Relaxed surfaces of Sc2BiTe (R-3m)

Miller indices refer to the conventional cell with roughly a = 4.2 Å, c = 20.6 Å. A slab's termination, or an adsorbate's site, needn't be the most stable one. Unless it was free, the lattice is the bulk crystal's, which may come from another functional.

A (10-14) slab with Te2 beyond the crystal's formula (Bi8Sc16Te10), relaxed in r2SCAN:
34
Lattice="4.2079 0 0 0 16.8313 0 0 0 26.8226" pbc="T T F"
Bi 2.104 10.562 7.308
Te 2.104 6.502 7.43
Te 2.104 14.66 7.473
Sc 0 8.458 7.653
Sc 0 12.685 7.656
Bi 0 4.125 10.212
Sc 2.104 6.189 10.292
Sc 2.104 14.786 10.334
Te 0 0.057 10.438
Sc 2.104 10.562 10.365
Te 0 8.417 10.493
Bi 0 12.652 10.521
Sc 2.104 2.129 10.618
Sc 0 4.237 13.335
Te 2.104 2.104 13.411
Bi 2.104 6.297 13.378
Sc 0 8.371 13.401
Te 2.104 10.52 13.411
Sc 0 12.668 13.422
Bi 2.104 14.742 13.444
Sc 0 16.803 13.487
Sc 2.104 2.079 16.205
Bi 0 8.388 16.302
Te 0 12.622 16.33
Te 0 4.15 16.384
Sc 2.104 6.253 16.489
Sc 2.104 10.477 16.458
Sc 2.104 14.85 16.531
Bi 0 0.083 16.611
Sc 0 8.354 19.166
Sc 0 12.581 19.17
Te 2.104 6.379 19.349
Te 2.104 14.537 19.392
Bi 2.104 10.477 19.515

A (10-14) slab with BiTe beyond the crystal's formula (Bi8Sc14Te8), relaxed in r2SCAN:
30
Lattice="8.4157 0 0 0 8.4158 0 0 0 23.8472" pbc="T T F"
Bi 2.08 2.076 7.292
Bi 2.081 6.343 7.322
Te 6.275 2.168 7.371
Te 6.277 6.253 7.398
Sc 0.131 4.215 7.643
Sc 4.163 8.411 7.632
Sc 4.18 4.212 7.683
Sc 2.111 2.088 10.238
Sc 6.319 2.077 10.268
Sc 2.118 6.327 10.308
Sc 6.313 6.332 10.302
Te 0.01 0 10.507
Bi 4.215 0.004 10.525
Te 0.005 4.206 10.521
Bi 4.221 4.2 10.587
Te 2.098 2.106 13.326
Bi 6.299 2.112 13.261
Te 2.094 6.312 13.341
Bi 6.305 6.308 13.322
Sc 4.206 8.395 13.546
Sc 8.401 8.4 13.539
Sc 4.2 4.235 13.58
Sc 8.408 4.224 13.609
Sc 1.973 2.097 16.205
Sc 6.339 2.099 16.164
Sc 6.356 6.317 16.215
Te 4.242 0.059 16.449
Te 4.245 4.144 16.476
Bi 0.023 8.385 16.526
Bi 0.024 4.236 16.555
